Relaxed structures: P-3m1 Ti2O(10-10) on P213 RuSi(100)

5 cells of Ti2O(10-10) on 3 of RuSi(100), with [0001] along [010]; the film is strained by −2.3% and −4.3% in the plane and +2.7% along its normal. The learned potential PET-MAD placed the film on the substrate, for up to three pairs of terminations. DFT then relaxed up to 6 Å on each side of the interface, with the rest of the substrate held and the rest of the film rigid, and the same atoms of each slab alone.

The interface (25 O, 60 Ru, 60 Si and 50 Ti atoms), relaxed in r2SCAN+rVV10:
195
Lattice="4.7012 0 0 0 14.1035 0 0 0 50.4" pbc="T T F"
Ru 0.489 2.013 7.542
Ru 0.489 6.714 7.542
Ru 0.489 11.415 7.542
Si 2.884 2.802 7.573
Si 2.884 7.503 7.573
Si 2.884 12.204 7.573
Si 0.423 4.338 8.269
Si 0.423 9.039 8.269
Si 0.423 13.74 8.269
Ru 2.851 0.481 8.424
Ru 2.851 5.182 8.424
Ru 2.851 9.883 8.424
Si 4.277 1.938 9.763
Ru 1.84 2.915 9.757
Si 4.277 6.639 9.763
Ru 1.84 7.616 9.757
Si 4.277 11.34 9.763
Ru 1.84 12.317 9.757
Si 1.954 0.434 10.637
Si 1.954 5.135 10.637
Si 1.954 9.836 10.637
Ru 4.151 4.15 10.776
Ru 4.151 8.851 10.776
Ru 4.151 13.552 10.776
Ru 0.548 1.786 11.995
Ru 0.548 6.488 11.995
Ru 0.548 11.189 11.995
Si 2.766 2.766 12.148
Si 2.766 7.467 12.148
Si 2.766 12.168 12.148
Si 0.413 4.288 12.968
Si 0.413 8.99 12.968
Si 0.413 13.691 12.968
Ru 2.915 0.565 13.12
Ru 2.915 5.266 13.12
Ru 2.915 9.967 13.12
Ru 1.786 2.915 14.341
Ru 1.786 7.617 14.341
Ru 1.786 12.318 14.341
Si 4.288 1.938 14.493
Si 4.288 6.639 14.493
Si 4.288 11.34 14.493
Si 1.938 0.413 15.318
Si 1.938 5.114 15.318
Si 1.938 9.815 15.318
Ru 4.136 4.136 15.47
Ru 4.136 8.838 15.47
Ru 4.136 13.539 15.47
Ru 0.565 1.786 16.691
Ru 0.565 6.487 16.691
Ru 0.565 11.188 16.691
Si 2.763 2.763 16.843
Si 2.763 7.465 16.843
Si 2.763 12.166 16.843
Si 0.413 4.288 17.669
Si 0.413 8.99 17.669
Si 0.413 13.691 17.669
Ru 2.915 0.565 17.821
Ru 2.915 5.266 17.821
Ru 2.915 9.967 17.821
Ru 1.786 2.915 19.042
Ru 1.786 7.617 19.042
Ru 1.786 12.318 19.042
Si 4.288 1.938 19.194
Si 4.288 6.639 19.194
Si 4.288 11.34 19.194
Si 1.938 0.413 20.019
Si 1.938 5.114 20.019
Si 1.938 9.815 20.019
Ru 4.136 4.136 20.171
Ru 4.136 8.838 20.171
Ru 4.136 13.539 20.171
Ru 0.565 1.786 21.392
Ru 0.565 6.487 21.392
Ru 0.565 11.188 21.392
Si 2.763 2.763 21.544
Si 2.763 7.465 21.544
Si 2.763 12.166 21.544
Si 0.413 4.288 22.37
Si 0.413 8.99 22.37
Si 0.413 13.691 22.37
Ru 2.915 0.565 22.522
Ru 2.915 5.266 22.522
Ru 2.915 9.967 22.522
Ru 1.786 2.915 23.743
Ru 1.786 7.617 23.743
Ru 1.786 12.318 23.743
Si 4.288 1.938 23.895
Si 4.288 6.639 23.895
Si 4.288 11.34 23.895
Si 1.94 0.42 24.727
Si 1.94 5.111 24.719
Si 1.927 9.827 24.721
Ru 4.138 4.121 24.858
Ru 4.132 8.839 24.851
Ru 4.143 13.544 24.851
Ru 0.573 1.805 26.112
Ru 0.553 6.477 26.069
Ru 0.546 11.206 26.08
Si 2.752 7.472 26.233
Si 2.788 2.766 26.288
Si 2.755 12.191 26.278
Si 0.488 4.243 27.041
Si 0.411 8.993 27.019
Si 0.488 13.647 27.017
Ru 2.922 0.529 27.168
Ru 2.917 5.254 27.157
Ru 2.882 9.973 27.159
Ru 1.753 7.564 28.414
Ru 1.767 12.201 28.541
Si 4.375 1.926 28.627
Ru 1.909 2.846 28.56
Si 4.313 6.553 28.639
Si 4.172 11.32 28.767
Si 1.744 0.47 29.348
Si 1.776 5.265 29.299
Si 1.563 9.833 29.282
Ru 4.246 4.218 29.433
Ru 4.026 8.892 29.416
Ru 4.25 13.692 29.373
Ti 3.019 7.165 31.009
Ti 3.093 1.673 31.059
Ti 2.925 12.911 31.141
Ti 3.06 10.131 31.213
Ti 2.934 4.38 31.318
Ti 0.654 11.478 31.442
Ti 0.729 3.007 31.67
Ti 0.836 8.651 31.724
Ti 0.733 5.85 31.754
Ti 0.801 0.215 31.882
O 4.26 7.265 32.71
O 4.246 12.896 32.741
O 4.284 1.609 32.759
O 4.269 4.421 32.826
O 4.311 10.069 32.761
Ti 2.989 0.217 33.638
Ti 2.982 5.87 33.641
Ti 2.994 8.64 33.62
Ti 2.977 11.491 33.619
Ti 2.975 2.978 33.66
Ti 0.819 4.434 34.427
Ti 0.788 7.261 34.433
Ti 0.817 10.08 34.394
Ti 0.8 12.874 34.408
Ti 0.792 1.612 34.466
O 4.229 0.187 35.345
O 4.231 3.027 35.344
O 4.23 5.839 35.337
O 4.231 8.671 35.332
O 4.232 11.476 35.32
Ti 2.936 1.604 36.204
Ti 2.941 4.429 36.202
Ti 2.933 7.25 36.193
Ti 2.938 10.069 36.187
Ti 2.935 12.884 36.19
Ti 0.756 0.208 37.066
Ti 0.756 3.028 37.066
Ti 0.756 5.849 37.066
Ti 0.756 8.67 37.066
Ti 0.756 11.49 37.066
O 4.198 1.596 37.926
O 4.198 4.417 37.926
O 4.198 7.237 37.926
O 4.198 10.058 37.926
O 4.198 12.879 37.926
Ti 2.911 0.178 38.782
Ti 2.911 2.998 38.782
Ti 2.911 5.819 38.782
Ti 2.911 8.64 38.782
Ti 2.911 11.461 38.782
Ti 0.702 1.602 39.654
Ti 0.702 4.423 39.654
Ti 0.702 7.244 39.654
Ti 0.702 10.064 39.654
Ti 0.702 12.885 39.654
O 4.107 0.183 40.532
O 4.107 3.004 40.532
O 4.107 5.825 40.532
O 4.107 8.645 40.532
O 4.107 11.466 40.532
Ti 2.808 1.585 41.484
Ti 2.808 4.405 41.484
Ti 2.808 7.226 41.484
Ti 2.808 10.047 41.484
Ti 2.808 12.867 41.484
Ti 0.536 0.181 42.245
Ti 0.536 3.002 42.245
Ti 0.536 5.823 42.245
Ti 0.536 8.643 42.245
Ti 0.536 11.464 42.245
O 4.125 1.592 42.931
O 4.125 4.413 42.931
O 4.125 7.233 42.931
O 4.125 10.054 42.931
O 4.125 12.875 42.931

The strained slab of P-3m1 Ti2O(10-10) alone (25 O and 50 Ti atoms), relaxed in r2SCAN+rVV10:
75
Lattice="4.7012 0 0 0 14.1035 0 0 0 25.6" pbc="T T F"
Ti 3.141 1.632 6.831
Ti 3.14 4.453 6.831
Ti 3.141 7.274 6.831
Ti 3.141 10.094 6.831
Ti 3.141 12.915 6.831
Ti 0.889 0.223 7.726
Ti 0.889 3.043 7.726
Ti 0.889 5.864 7.726
Ti 0.889 8.685 7.726
Ti 0.889 11.506 7.726
O 4.286 1.633 8.547
O 4.286 4.453 8.547
O 4.286 7.274 8.547
O 4.286 10.095 8.547
O 4.286 12.915 8.547
Ti 2.985 0.222 9.405
Ti 2.985 3.042 9.405
Ti 2.985 5.863 9.405
Ti 2.985 8.684 9.405
Ti 2.985 11.504 9.405
Ti 0.788 1.634 10.331
Ti 0.788 4.455 10.331
Ti 0.788 7.276 10.331
Ti 0.788 10.096 10.331
Ti 0.788 12.917 10.331
O 4.205 0.222 11.155
O 4.205 3.043 11.155
O 4.205 5.863 11.155
O 4.205 8.684 11.155
O 4.205 11.505 11.155
Ti 2.923 1.629 12.012
Ti 2.923 4.449 12.013
Ti 2.923 7.27 12.012
Ti 2.923 10.091 12.012
Ti 2.923 12.911 12.012
Ti 0.733 0.231 12.915
Ti 0.733 3.052 12.915
Ti 0.733 5.873 12.915
Ti 0.733 8.694 12.915
Ti 0.733 11.514 12.915
O 4.175 1.62 13.774
O 4.175 4.44 13.774
O 4.175 7.261 13.774
O 4.175 10.082 13.774
O 4.175 12.902 13.774
Ti 2.888 0.202 14.631
Ti 2.888 3.022 14.631
Ti 2.888 5.843 14.631
Ti 2.888 8.664 14.631
Ti 2.888 11.484 14.631
Ti 0.679 1.626 15.502
Ti 0.679 4.447 15.502
Ti 0.679 7.268 15.502
Ti 0.679 10.088 15.502
Ti 0.679 12.909 15.502
O 4.084 0.207 16.38
O 4.084 3.028 16.38
O 4.084 5.848 16.38
O 4.084 8.669 16.38
O 4.084 11.49 16.38
Ti 2.785 1.609 17.332
Ti 2.785 4.429 17.332
Ti 2.785 7.25 17.332
Ti 2.785 10.071 17.332
Ti 2.785 12.891 17.332
Ti 0.513 0.205 18.093
Ti 0.513 3.026 18.093
Ti 0.513 5.846 18.093
Ti 0.513 8.667 18.093
Ti 0.513 11.488 18.093
O 4.101 1.616 18.779
O 4.101 4.436 18.779
O 4.101 7.257 18.779
O 4.101 10.078 18.779
O 4.101 12.899 18.779
